Relaxed structures from a DFT study of these cases:
- HfCl4 adsorbed on a full inhibitor layer of 1,2,4-triazole (bound by triazole + NH2* → C2H2N3* + NH3; 3.4 per nm²) on amorphous Si3N4 with 4.3 NH2 and 4.3 NH per nm²
- the reaction N-H* + HfCl4 → N-HfCl3* + HCl at a full inhibitor layer of 1,2,4-triazole (bound by triazole + NH2* → C2H2N3* + NH3; 3.4 per nm²) on amorphous Si3N4 with 4.3 NH2 and 4.3 NH per nm²
- the reaction [C2H2N3]* + HfCl4 → Cl* + [C2H2N3]HfCl3 at a full inhibitor layer of 1,2,4-triazole (bound by triazole + NH2* → C2H2N3* + NH3; 3.4 per nm²) on amorphous Si3N4 with 4.3 NH2 and 4.3 NH per nm²
- HfCl4 adsorbed on a full inhibitor layer of 1,2,4-triazole (bound by triazole + NH2* → C2H2N3* + NH3; 3.4 per nm²), less one molecule per cell, on amorphous Si3N4 with 4.3 NH2 and 4.3 NH per nm²
- the reaction [C2H2N3]* + HfCl4 → Cl* + [C2H2N3]HfCl3 at a full inhibitor layer of 1,2,4-triazole (bound by triazole + NH2* → C2H2N3* + NH3; 3.4 per nm²), less one molecule per cell, on amorphous Si3N4 with 4.3 NH2 and 4.3 NH per nm²
- the reaction N-H* + HfCl4 → N-HfCl3* + HCl at a full inhibitor layer of 1,2,4-triazole (bound by triazole + NH2* → C2H2N3* + NH3; 3.4 per nm²), less one molecule per cell, on amorphous Si3N4 with 4.3 NH2 and 4.3 NH per nm²

They can include metastable forms and reference structures, such as a clean host or a free molecule. Learned potentials proposed many of the starting structures, and made any amorphous part.

A slab (C8Cl4H28HfN54Si31), relaxed in r2SCAN+rVV10 with the first 39 atoms held:
126
Lattice="10.7284 0 0 0.5929 10.8538 0 0 0 27.5" pbc="T T F"
H 2.188 4.547 6
H 5.754 2.33 6.18
H 10.494 4.261 6.169
H 3.997 7.335 6.398
H 6.981 8.052 6.417
H 3.483 2.948 6.589
H 6.258 10.457 6.727
H 5.228 4.859 6.786
Si 1.007 4.577 6.898
H 1.956 8.568 7.009
H 10.335 1.802 7.178
N 3.734 6.919 7.282
Si 5.192 1.868 7.478
N 3.711 2.662 7.536
N 8.811 6.255 7.483
H 2.967 10.382 7.474
N 5.474 0.144 7.553
H 8.732 0.884 7.605
H 11.187 8.916 7.608
N 0.959 6.191 7.706
Si 7.428 7.49 7.714
N 8.138 0.096 7.828
Si 4.791 5.75 7.882
Si 2.231 7.385 7.867
N 10.335 8.554 8.019
N 1.193 3.546 8.275
Si 10.277 6.88 8.401
N 3.258 10.443 8.433
Si 10.619 2.415 8.501
N 6.178 6.616 8.522
Si 6.697 0.455 8.707
N 6.376 2.136 8.839
Si 2.889 3.427 8.774
Si 9.291 9.658 8.783
Si 8.696 4.95 8.914
N 7.897 8.588 8.904
N 9.094 3.269 8.985
N 3.942 4.813 9.137
N 2.371 7.853 9.543
Si 2.265 0.803 9.614
N 0.548 1.156 9.573
Si 3.472 9.262 9.636
Si 7.488 3.028 9.846
N 9.798 5.962 9.784
N 7.272 4.738 9.891
N 3.078 2.278 10.011
N 4.971 8.642 10.021
Si 6.627 8.923 10.024
Si 6.425 6.201 10.217
N 7.105 10.532 10.326
N 9.656 10.55 10.292
Si 3.943 5.083 10.831
N 3.417 10.567 10.801
Si 10.529 0.28 10.906
Si 1.971 7.069 11.108
N 7.022 7.603 11.083
N 5.014 6.287 11.244
N 2.321 5.338 11.287
Si 10.027 5.763 11.449
N 7.738 2.442 11.48
Si 8.443 10.321 11.471
Si 3.647 2.459 11.64
Si 4.704 7.946 11.632
N 0.975 9.692 11.604
N 4.647 3.797 11.677
N 0.387 7.057 11.739
N 10.526 4.128 11.819
N 3.036 7.998 12.144
N 4.73 1.257 12.193
Si 4.357 10.702 12.25
N 10.46 1.37 12.292
Si 9.408 2.805 12.327
Si 1.436 4.254 12.339
N 8.988 8.851 12.286
Si 10.656 8.575 12.422
Si 6.438 1.653 12.494
N 8.679 6.017 12.47
Si 7.958 7.527 12.479
N 2.204 2.71 12.602
H 4.95 4.082 12.612
N 5.262 9.286 12.606
N 7.37 0.298 12.878
Si 2.135 9.365 12.859
Si 1.267 1.386 13.223
H 8.609 5.356 13.242
N 2.934 10.844 13.309
H 5.52 9.198 13.583
H 7.761 10.487 13.628
N 9 3.416 13.851
N 1.46 5.082 13.922
N 0.85 8.824 13.87
N 7.144 7.659 14.042
N 6.289 2.371 14.14
H 3.523 5.548 14.248
H 6.204 5.759 14.248
H 9.703 4.012 14.304
H 8.441 2.953 14.542
N 5.809 3.598 14.506
C 2.506 5.595 14.608
N 0.33 5.304 14.661
C 6.384 6.737 14.672
H 0.935 8.192 14.655
N 7.195 8.78 14.839
N 0.715 1.71 14.878
H 9.57 0.694 15.043
C 6.81 1.783 15.231
H 7.24 0.798 15.267
C 10.283 1.378 15.476
N 1.418 2.548 15.715
C 0.782 5.929 15.734
N 2.121 6.142 15.742
C 6.106 3.692 15.788
N 5.942 7.179 15.829
C 6.467 8.43 15.89
N 6.747 2.592 16.273
H 5.879 4.561 16.388
H 10.849 6.226 16.535
N 10.172 1.992 16.639
C 0.62 2.691 16.742
H 6.33 9.097 16.728
Cl 8.706 4.61 17.453
Cl 7.964 0.008 17.594
H 0.864 3.299 17.598
Hf 8.284 2.331 18.153
Cl 6.401 2.692 19.481
Cl 9.895 2.169 19.831

A slab (C8Cl4H28HfN54Si31), relaxed in r2SCAN+rVV10 with the first 39 atoms held:
126
Lattice="10.7284 0 0 0.5929 10.8538 0 0 0 27.5" pbc="T T F"
H 2.188 4.547 6
H 5.754 2.33 6.18
H 10.494 4.261 6.169
H 3.997 7.335 6.398
H 6.981 8.052 6.417
H 3.483 2.948 6.589
H 6.258 10.457 6.727
H 5.228 4.859 6.786
Si 1.007 4.577 6.898
H 1.956 8.568 7.009
H 10.335 1.802 7.178
N 3.734 6.919 7.282
Si 5.192 1.868 7.478
N 3.711 2.662 7.536
N 8.811 6.255 7.483
H 2.967 10.382 7.474
N 5.474 0.144 7.553
H 8.732 0.884 7.605
H 11.187 8.916 7.608
N 0.959 6.191 7.706
Si 7.428 7.49 7.714
N 8.138 0.096 7.828
Si 4.791 5.75 7.882
Si 2.231 7.385 7.867
N 10.335 8.554 8.019
N 1.193 3.546 8.275
Si 10.277 6.88 8.401
N 3.258 10.443 8.433
Si 10.619 2.415 8.501
N 6.178 6.616 8.522
Si 6.697 0.455 8.707
N 6.376 2.136 8.839
Si 2.889 3.427 8.774
Si 9.291 9.658 8.783
Si 8.696 4.95 8.914
N 7.897 8.588 8.904
N 9.094 3.269 8.985
N 3.942 4.813 9.137
N 2.371 7.853 9.543
Si 2.263 0.798 9.612
N 0.545 1.153 9.575
Si 3.48 9.26 9.632
Si 7.487 3.03 9.845
N 9.802 5.959 9.786
N 7.274 4.741 9.892
N 3.082 2.266 9.994
N 4.978 8.636 10.013
Si 6.635 8.923 10.034
Si 6.426 6.202 10.219
N 7.108 10.532 10.335
N 9.651 10.547 10.304
Si 3.945 5.085 10.827
N 3.418 10.561 10.798
Si 10.526 0.278 10.908
Si 1.969 7.075 11.108
N 7.033 7.599 11.093
N 5.014 6.29 11.243
N 2.321 5.345 11.29
N 7.744 2.45 11.478
Si 10.027 5.763 11.453
Si 8.437 10.338 11.494
Si 3.669 2.457 11.609
N 4.662 3.795 11.639
Si 4.706 7.947 11.629
N 0.97 9.693 11.613
N 11.111 7.061 11.745
N 10.518 4.125 11.839
N 3.038 8.001 12.142
N 4.742 1.253 12.17
Si 4.372 10.701 12.24
N 10.47 1.372 12.297
Si 9.398 2.796 12.335
Si 1.44 4.247 12.324
N 8.978 8.863 12.319
Si 10.651 8.58 12.433
Si 6.442 1.691 12.511
N 8.692 6.02 12.492
Si 7.955 7.525 12.504
N 2.219 2.712 12.559
H 4.958 4.066 12.59
N 5.271 9.284 12.592
N 7.381 0.34 12.904
Si 2.14 9.366 12.856
Si 1.295 1.392 13.18
H 8.614 5.332 13.24
N 2.944 10.843 13.297
H 5.632 9.223 13.542
H 7.78 10.547 13.67
N 8.949 3.347 13.869
N 1.472 5.052 13.925
N 0.861 8.817 13.877
N 6.168 2.468 14.108
H 3.488 5.738 14.104
N 7.182 7.62 14.101
N 5.549 3.668 14.328
H 9.649 3.877 14.394
H 8.27 2.917 14.472
C 2.508 5.65 14.551
H 6.71 5.584 14.565
H 0.956 8.175 14.652
N 0.39 5.114 14.758
N 7.046 8.797 14.808
N 0.865 1.758 14.861
C 6.712 6.618 14.882
H 9.692 0.842 15.186
C 6.146 1.783 15.284
H 6.571 0.798 15.404
C 10.525 1.4 15.581
C 5.223 3.625 15.613
N 1.763 2.408 15.674
N 2.161 6.105 15.739
C 0.856 5.744 15.821
C 6.497 8.4 15.945
N 6.27 7.067 16.037
H 4.742 4.457 16.107
N 5.573 2.481 16.24
H 10.959 5.944 16.679
H 6.263 9.1 16.734
N 10.663 1.815 16.832
C 1.161 2.428 16.835
Cl 8.523 4.033 17.231
Cl 8.848 10.825 17.434
H 1.59 2.878 17.715
Hf 8.916 2.028 18.408
Cl 10.668 2.099 19.936
Cl 7.161 2.179 19.926

A slab (C8H28N54Si31), relaxed in r2SCAN+rVV10 with the first 39 atoms held:
121
Lattice="10.7284 0 0 0.5929 10.8538 0 0 0 25" pbc="T T F"
H 2.188 4.547 6
H 5.754 2.33 6.18
H 10.494 4.261 6.169
H 3.997 7.335 6.398
H 6.981 8.052 6.418
H 3.483 2.948 6.589
H 6.258 10.457 6.727
H 5.228 4.859 6.786
Si 1.007 4.577 6.898
H 1.956 8.568 7.009
H 10.335 1.802 7.179
N 3.734 6.919 7.282
Si 5.192 1.868 7.478
N 3.711 2.662 7.536
N 8.811 6.255 7.483
H 2.967 10.382 7.474
N 5.474 0.144 7.553
H 8.732 0.884 7.606
H 11.187 8.916 7.608
N 0.959 6.191 7.706
Si 7.428 7.49 7.714
N 8.138 0.096 7.828
Si 4.791 5.75 7.882
Si 2.231 7.385 7.867
N 10.335 8.554 8.019
N 1.193 3.546 8.275
Si 10.277 6.88 8.401
N 3.258 10.443 8.433
Si 10.619 2.415 8.501
N 6.178 6.616 8.522
Si 6.697 0.455 8.707
N 6.376 2.136 8.839
Si 2.889 3.427 8.774
Si 9.291 9.658 8.783
Si 8.696 4.95 8.914
N 7.897 8.588 8.904
N 9.094 3.269 8.985
N 3.942 4.813 9.137
N 2.371 7.853 9.543
Si 2.262 0.799 9.612
N 0.544 1.152 9.572
Si 3.479 9.261 9.632
Si 7.488 3.029 9.847
N 9.801 5.959 9.787
N 7.274 4.74 9.893
N 3.082 2.266 9.994
N 4.978 8.638 10.018
Si 6.635 8.922 10.033
Si 6.426 6.201 10.218
N 7.107 10.532 10.336
N 9.651 10.548 10.303
Si 3.944 5.085 10.828
N 3.418 10.562 10.798
Si 10.527 0.28 10.908
Si 1.966 7.074 11.108
N 7.04 7.596 11.085
N 5.014 6.29 11.246
N 2.32 5.344 11.29
N 7.744 2.45 11.481
Si 10.025 5.761 11.455
Si 8.437 10.342 11.493
Si 3.663 2.457 11.612
N 4.66 3.793 11.638
Si 4.698 7.947 11.63
N 0.97 9.692 11.612
N 11.109 7.06 11.744
N 10.516 4.127 11.845
N 3.035 7.999 12.145
N 4.74 1.256 12.178
Si 4.367 10.704 12.242
N 10.47 1.37 12.293
Si 9.404 2.79 12.339
Si 1.44 4.246 12.328
N 8.978 8.866 12.322
Si 10.651 8.579 12.431
Si 6.439 1.692 12.513
N 8.691 6.021 12.496
Si 7.958 7.528 12.493
N 2.216 2.712 12.561
H 4.938 4.059 12.596
N 5.272 9.283 12.596
N 7.379 0.34 12.906
Si 2.138 9.369 12.857
Si 1.287 1.399 13.205
H 8.618 5.345 13.254
N 2.945 10.842 13.3
H 5.553 9.203 13.568
H 7.765 10.541 13.662
N 8.96 3.341 13.882
N 1.48 5.056 13.928
N 0.861 8.81 13.875
N 6.185 2.469 14.118
H 3.507 5.705 14.113
N 7.156 7.625 14.081
N 5.495 3.626 14.338
H 9.692 3.848 14.386
H 6.465 5.627 14.397
H 8.381 2.812 14.512
C 2.526 5.633 14.558
H 0.962 8.158 14.641
N 0.397 5.136 14.759
C 6.548 6.637 14.775
N 7.095 8.772 14.839
N 0.835 1.752 14.864
H 9.748 0.675 15.201
C 6.313 1.843 15.318
H 6.818 0.897 15.438
C 10.555 1.255 15.624
C 5.27 3.62 15.644
N 1.726 2.389 15.693
N 2.186 6.089 15.748
C 0.875 5.753 15.825
N 6.092 7.067 15.934
C 6.451 8.374 15.926
H 4.753 4.431 16.137
N 5.762 2.541 16.29
H 10.982 5.965 16.682
H 6.237 9.054 16.737
N 10.72 1.561 16.891
C 1.166 2.252 16.877
H 1.617 2.668 17.765

A slab (C8H28N54Si31), relaxed in r2SCAN+rVV10 with the first 39 atoms held:
121
Lattice="10.7284 0 0 0.5929 10.8538 0 0 0 25" pbc="T T F"
H 2.188 4.547 6
H 5.754 2.33 6.18
H 10.494 4.261 6.169
H 3.997 7.335 6.398
H 6.981 8.052 6.418
H 3.483 2.948 6.589
H 6.258 10.457 6.727
H 5.228 4.859 6.786
Si 1.007 4.577 6.898
H 1.956 8.568 7.009
H 10.335 1.802 7.179
N 3.734 6.919 7.282
Si 5.192 1.868 7.478
N 3.711 2.662 7.536
N 8.811 6.255 7.483
H 2.967 10.382 7.474
N 5.474 0.144 7.553
H 8.732 0.884 7.606
H 11.187 8.916 7.608
N 0.959 6.191 7.706
Si 7.428 7.49 7.714
N 8.138 0.096 7.828
Si 4.791 5.75 7.882
Si 2.231 7.385 7.867
N 10.335 8.554 8.019
N 1.193 3.546 8.275
Si 10.277 6.88 8.401
N 3.258 10.443 8.433
Si 10.619 2.415 8.501
N 6.178 6.616 8.522
Si 6.697 0.455 8.707
N 6.376 2.136 8.839
Si 2.889 3.427 8.774
Si 9.291 9.658 8.783
Si 8.696 4.95 8.914
N 7.897 8.588 8.904
N 9.094 3.269 8.985
N 3.942 4.813 9.137
N 2.371 7.853 9.543
Si 2.261 0.798 9.611
N 0.544 1.152 9.573
Si 3.479 9.261 9.632
Si 7.488 3.029 9.847
N 9.801 5.959 9.787
N 7.274 4.74 9.893
N 3.082 2.265 9.993
N 4.977 8.639 10.018
Si 6.635 8.922 10.032
Si 6.426 6.201 10.218
N 7.107 10.532 10.336
N 9.651 10.547 10.304
Si 3.944 5.085 10.828
N 3.417 10.562 10.798
Si 10.526 0.28 10.909
Si 1.967 7.074 11.108
N 7.039 7.596 11.084
N 5.014 6.291 11.245
N 2.32 5.345 11.291
N 7.744 2.449 11.48
Si 10.026 5.761 11.454
Si 8.437 10.341 11.493
Si 3.662 2.457 11.611
N 4.659 3.794 11.638
Si 4.699 7.948 11.629
N 0.969 9.693 11.611
N 11.109 7.061 11.742
N 10.517 4.127 11.843
N 3.035 8 12.144
N 4.739 1.256 12.177
Si 4.366 10.704 12.242
N 10.469 1.37 12.294
Si 9.404 2.79 12.338
Si 1.44 4.246 12.328
N 8.978 8.866 12.322
Si 10.652 8.579 12.431
Si 6.439 1.692 12.513
N 8.693 6.021 12.494
Si 7.958 7.527 12.492
N 2.216 2.711 12.56
H 4.931 4.055 12.599
N 5.271 9.284 12.596
N 7.378 0.339 12.906
Si 2.137 9.369 12.857
Si 1.287 1.4 13.206
H 8.613 5.341 13.25
N 2.944 10.842 13.3
H 5.551 9.204 13.568
H 7.766 10.541 13.663
N 8.959 3.345 13.879
N 1.475 5.056 13.927
N 0.861 8.81 13.875
N 6.185 2.468 14.117
H 3.497 5.721 14.12
N 7.149 7.623 14.073
N 5.481 3.617 14.337
H 9.693 3.854 14.38
H 6.402 5.639 14.351
H 8.382 2.818 14.512
C 2.515 5.639 14.561
H 0.963 8.156 14.639
C 6.499 6.644 14.74
N 0.39 5.126 14.755
N 7.097 8.764 14.841
N 0.838 1.755 14.864
H 9.746 0.69 15.21
C 6.332 1.852 15.32
H 6.852 0.914 15.44
C 10.555 1.272 15.628
C 5.268 3.617 15.645
N 1.73 2.398 15.687
C 0.859 5.745 15.823
N 2.168 6.091 15.751
N 6.026 7.073 15.893
C 6.417 8.371 15.907
H 4.743 4.423 16.137
N 5.78 2.548 16.292
H 10.962 5.951 16.678
H 6.202 9.047 16.72
N 10.719 1.59 16.891
C 1.168 2.277 16.871
H 1.62 2.701 17.755

A slab (C8Cl4H28HfN54Si31), relaxed in r2SCAN+rVV10 with the first 39 atoms held:
126
Lattice="10.7284 0 0 0.5929 10.8538 0 0 0 27.5" pbc="T T F"
H 2.188 4.547 6
H 5.754 2.33 6.18
H 10.494 4.261 6.169
H 3.997 7.335 6.398
H 6.981 8.052 6.417
H 3.483 2.948 6.589
H 6.258 10.457 6.727
H 5.228 4.859 6.786
Si 1.007 4.577 6.898
H 1.956 8.568 7.009
H 10.335 1.802 7.178
N 3.734 6.919 7.282
Si 5.192 1.868 7.478
N 3.711 2.662 7.536
N 8.811 6.255 7.483
H 2.967 10.382 7.474
N 5.474 0.144 7.553
H 8.732 0.884 7.605
H 11.187 8.916 7.608
N 0.959 6.191 7.706
Si 7.428 7.49 7.714
N 8.138 0.096 7.828
Si 4.791 5.75 7.882
Si 2.231 7.385 7.867
N 10.335 8.554 8.019
N 1.193 3.546 8.275
Si 10.277 6.88 8.401
N 3.258 10.443 8.433
Si 10.619 2.415 8.501
N 6.178 6.616 8.522
Si 6.697 0.455 8.707
N 6.376 2.136 8.839
Si 2.889 3.427 8.774
Si 9.291 9.658 8.783
Si 8.696 4.95 8.914
N 7.897 8.588 8.904
N 9.094 3.269 8.985
N 3.942 4.813 9.137
N 2.371 7.853 9.543
Si 2.26 0.794 9.612
N 0.542 1.155 9.582
Si 3.487 9.26 9.629
Si 7.484 3.03 9.84
N 9.806 5.965 9.792
N 7.277 4.742 9.898
N 3.086 2.26 9.983
N 4.983 8.634 10.016
Si 6.641 8.922 10.041
Si 6.43 6.206 10.222
N 7.112 10.532 10.337
N 9.652 10.542 10.31
Si 3.945 5.087 10.828
N 3.42 10.555 10.792
Si 10.527 0.274 10.917
Si 1.96 7.085 11.103
N 7.047 7.597 11.1
N 5.014 6.292 11.244
N 2.315 5.351 11.298
N 7.734 2.437 11.464
Si 10.021 5.771 11.463
Si 8.437 10.341 11.505
Si 3.664 2.45 11.599
N 4.65 3.792 11.636
Si 4.706 7.949 11.631
N 0.973 9.685 11.617
N 10.501 4.117 11.825
N 0.386 7.066 11.78
N 3.034 7.996 12.137
N 4.737 1.248 12.156
Si 4.37 10.697 12.237
N 10.458 1.365 12.314
Si 9.376 2.778 12.316
Si 1.432 4.208 12.268
N 8.986 8.868 12.343
Si 6.425 1.685 12.504
N 2.2 2.69 12.52
N 8.708 6.031 12.52
Si 7.953 7.531 12.527
Si 10.657 8.593 12.469
H 4.945 4.064 12.592
N 5.281 9.282 12.591
N 7.367 0.342 12.911
Si 2.155 9.369 12.858
Si 1.285 1.386 13.21
H 8.557 5.285 13.202
N 2.941 10.847 13.278
H 5.516 9.185 13.577
H 7.763 10.55 13.679
N 8.87 3.349 13.831
N 1.429 4.948 13.927
N 0.895 8.79 13.931
H 2.959 6.429 13.988
N 6.134 2.492 14.089
N 7.192 7.635 14.125
N 5.551 3.714 14.275
H 8.186 2.863 14.386
H 9.639 3.699 14.405
C 2.158 5.904 14.483
H 6.892 5.591 14.67
N 0.487 4.537 14.83
N 7.105 8.817 14.835
N 0.984 1.74 14.906
C 6.89 6.626 14.978
C 6.153 1.864 15.295
H 6.568 0.877 15.44
H 9.679 1.442 15.501
Cl 3.678 8.489 15.514
N 2.111 2.154 15.58
C 5.276 3.735 15.571
N 1.705 6.168 15.721
C 10.67 1.767 15.771
C 0.685 5.271 15.884
Hf 1.29 8.364 15.859
H 4.831 4.599 16.043
C 6.748 8.413 16.04
N 5.636 2.62 16.241
N 6.598 7.072 16.177
Cl 9.836 7.727 16.54
C 1.65 2.409 16.786
H 10.824 5.186 16.781
H 6.598 9.113 16.847
N 0.316 2.199 16.953
Cl 1.414 10.023 17.536
H 2.302 2.749 17.577
Cl 8.109 0.389 17.791
H 9.906 10.768 17.798

A slab (C8Cl3H27HfN54Si31), relaxed in r2SCAN+rVV10 with the first 39 atoms held:
124
Lattice="10.7284 0 0 0.5929 10.8538 0 0 0 27.5" pbc="T T F"
H 2.188 4.547 6
H 5.754 2.33 6.18
H 10.494 4.261 6.169
H 3.997 7.335 6.398
H 6.981 8.052 6.417
H 3.483 2.948 6.589
H 6.258 10.457 6.727
H 5.228 4.859 6.786
Si 1.007 4.577 6.898
H 1.956 8.568 7.009
H 10.335 1.802 7.178
N 3.734 6.919 7.282
Si 5.192 1.868 7.478
N 3.711 2.662 7.536
N 8.811 6.255 7.483
H 2.967 10.382 7.474
N 5.474 0.144 7.553
H 8.732 0.884 7.605
H 11.187 8.916 7.608
N 0.959 6.191 7.706
Si 7.428 7.49 7.714
N 8.138 0.096 7.828
Si 4.791 5.75 7.882
Si 2.231 7.385 7.867
N 10.335 8.554 8.019
N 1.193 3.546 8.275
Si 10.277 6.88 8.401
N 3.258 10.443 8.433
Si 10.619 2.415 8.501
N 6.178 6.616 8.522
Si 6.697 0.455 8.707
N 6.376 2.136 8.839
Si 2.889 3.427 8.774
Si 9.291 9.658 8.783
Si 8.696 4.95 8.914
N 7.897 8.588 8.904
N 9.094 3.269 8.985
N 3.942 4.813 9.137
N 2.371 7.853 9.543
Si 2.26 0.795 9.612
N 0.542 1.153 9.579
Si 3.486 9.259 9.63
Si 7.483 3.03 9.837
N 9.807 5.966 9.791
N 7.278 4.743 9.898
N 3.084 2.261 9.985
N 4.985 8.637 10.016
Si 6.642 8.923 10.042
Si 6.431 6.207 10.223
N 7.114 10.533 10.338
N 9.655 10.538 10.309
Si 3.946 5.087 10.829
N 3.418 10.556 10.795
Si 10.529 0.272 10.914
Si 1.962 7.085 11.106
N 7.046 7.6 11.105
N 5.015 6.292 11.243
N 2.317 5.35 11.305
N 7.732 2.429 11.454
Si 10.024 5.773 11.461
Si 8.441 10.339 11.505
Si 3.664 2.452 11.6
N 4.654 3.792 11.634
Si 4.708 7.949 11.631
N 0.977 9.686 11.62
N 10.501 4.115 11.816
N 0.388 7.067 11.784
N 3.038 7.999 12.132
N 4.737 1.249 12.155
Si 4.372 10.698 12.238
N 10.458 1.366 12.305
Si 9.375 2.778 12.304
Si 1.428 4.208 12.273
N 8.994 8.869 12.346
Si 6.426 1.684 12.496
N 2.205 2.694 12.53
N 8.711 6.031 12.517
Si 7.959 7.532 12.529
Si 10.667 8.595 12.48
H 4.957 4.068 12.585
N 5.286 9.285 12.59
N 7.368 0.341 12.911
Si 2.162 9.37 12.857
Si 1.283 1.389 13.209
H 8.543 5.27 13.179
N 2.945 10.851 13.287
H 5.499 9.179 13.58
H 7.75 10.543 13.67
N 8.849 3.356 13.807
N 1.39 4.948 13.934
N 0.912 8.795 13.94
H 3.002 6.336 14.037
N 6.136 2.496 14.082
N 7.231 7.641 14.145
N 5.584 3.733 14.266
H 8.168 2.865 14.359
H 9.61 3.72 14.384
C 2.149 5.871 14.503
H 7.041 5.598 14.745
N 0.383 4.621 14.797
N 7.127 8.831 14.838
N 0.911 1.767 14.883
C 7.009 6.638 15.032
H 9.607 1.289 15.336
C 6.157 1.878 15.294
H 6.539 0.878 15.437
Cl 3.782 8.338 15.414
N 1.95 2.273 15.629
C 5.326 3.771 15.565
C 10.543 1.703 15.679
N 1.656 6.196 15.709
C 0.575 5.37 15.842
Hf 1.392 8.42 15.869
H 4.903 4.647 16.034
C 6.836 8.438 16.063
N 5.669 2.653 16.24
N 6.751 7.097 16.234
H 10.666 5.348 16.709
C 1.387 2.492 16.797
Cl 9.972 7.946 16.753
N 10.794 2.172 16.877
H 6.674 9.146 16.862
Cl 1.8 10.128 17.413
H 1.95 2.89 17.628

A slab (C6ClH26N51Si31), relaxed in r2SCAN+rVV10 with the first 39 atoms held:
115
Lattice="10.7284 0 0 0.5929 10.8538 0 0 0 27.5" pbc="T T F"
H 2.188 4.547 6
H 5.754 2.33 6.18
H 10.494 4.261 6.169
H 3.997 7.335 6.398
H 6.981 8.052 6.417
H 3.483 2.948 6.589
H 6.258 10.457 6.727
H 5.228 4.859 6.786
Si 1.007 4.577 6.898
H 1.956 8.568 7.009
H 10.335 1.802 7.178
N 3.734 6.919 7.282
Si 5.192 1.868 7.478
N 3.711 2.662 7.536
N 8.811 6.255 7.483
H 2.967 10.382 7.474
N 5.474 0.144 7.553
H 8.732 0.884 7.605
H 11.187 8.916 7.608
N 0.959 6.191 7.706
Si 7.428 7.49 7.714
N 8.138 0.096 7.828
Si 4.791 5.75 7.882
Si 2.231 7.385 7.867
N 10.335 8.554 8.019
N 1.193 3.546 8.275
Si 10.277 6.88 8.401
N 3.258 10.443 8.433
Si 10.619 2.415 8.501
N 6.178 6.616 8.522
Si 6.697 0.455 8.707
N 6.376 2.136 8.839
Si 2.889 3.427 8.774
Si 9.291 9.658 8.783
Si 8.696 4.95 8.914
N 7.897 8.588 8.904
N 9.094 3.269 8.985
N 3.942 4.813 9.137
N 2.371 7.853 9.543
Si 2.261 0.799 9.611
N 0.544 1.15 9.569
Si 3.478 9.262 9.633
Si 7.489 3.028 9.846
N 9.799 5.959 9.787
N 7.273 4.739 9.892
N 3.08 2.266 9.995
N 4.977 8.639 10.018
Si 6.635 8.923 10.032
Si 6.425 6.2 10.217
N 7.108 10.532 10.335
N 9.654 10.547 10.304
Si 3.942 5.085 10.828
N 3.416 10.563 10.798
Si 10.531 0.28 10.911
Si 1.965 7.074 11.107
N 7.039 7.595 11.084
N 5.013 6.291 11.246
N 2.317 5.343 11.288
N 7.745 2.449 11.479
Si 10.024 5.761 11.454
Si 8.439 10.341 11.492
Si 3.657 2.456 11.614
N 4.654 3.793 11.641
Si 4.697 7.947 11.629
N 0.97 9.692 11.614
N 11.107 7.06 11.742
N 10.513 4.129 11.846
N 3.034 7.998 12.144
N 4.737 1.257 12.182
Si 4.363 10.704 12.243
N 10.478 1.375 12.289
Si 9.408 2.784 12.34
Si 1.437 4.244 12.325
N 8.978 8.865 12.321
Si 10.651 8.579 12.433
Si 6.44 1.69 12.51
N 8.689 6.02 12.495
Si 7.958 7.528 12.49
N 2.212 2.71 12.568
H 4.931 4.057 12.599
N 5.269 9.284 12.595
N 7.378 0.339 12.902
Si 2.135 9.367 12.86
Si 1.28 1.396 13.237
H 8.618 5.355 13.263
N 2.942 10.84 13.304
H 5.553 9.206 13.566
H 7.785 10.548 13.668
N 8.964 3.321 13.89
N 1.482 5.062 13.927
N 0.862 8.801 13.874
N 6.193 2.464 14.118
H 3.516 5.696 14.113
N 7.145 7.62 14.071
N 5.492 3.611 14.349
H 6.414 5.63 14.338
H 9.701 3.84 14.372
H 8.498 2.705 14.536
C 2.531 5.64 14.553
H 0.963 8.151 14.641
N 0.394 5.173 14.746
C 6.501 6.633 14.732
N 7.083 8.756 14.843
Cl 0.815 1.801 15.186
C 6.394 1.865 15.318
H 6.927 0.933 15.427
C 5.334 3.628 15.665
N 2.188 6.122 15.732
C 0.871 5.803 15.804
N 6.02 7.053 15.885
C 6.401 8.354 15.905
H 4.831 4.442 16.168
N 5.878 2.57 16.305
H 10.976 6.04 16.652
H 6.177 9.026 16.719

A molecule (C2Cl3H2HfN3), relaxed in r2SCAN+rVV10:
11
C2Cl3H2HfN3
C -1.477 0.451 1.009
N -2.104 -0.709 0.807
C -1.256 -1.391 0.026
N -0.152 -0.708 -0.255
N -0.297 0.506 0.393
H -1.86 1.267 1.601
H -1.431 -2.388 -0.345
Hf 1.582 0.538 -0.604
Cl 2.198 2.654 0.134
Cl 3.244 -0.883 0.144
Cl 1.552 0.661 -2.91
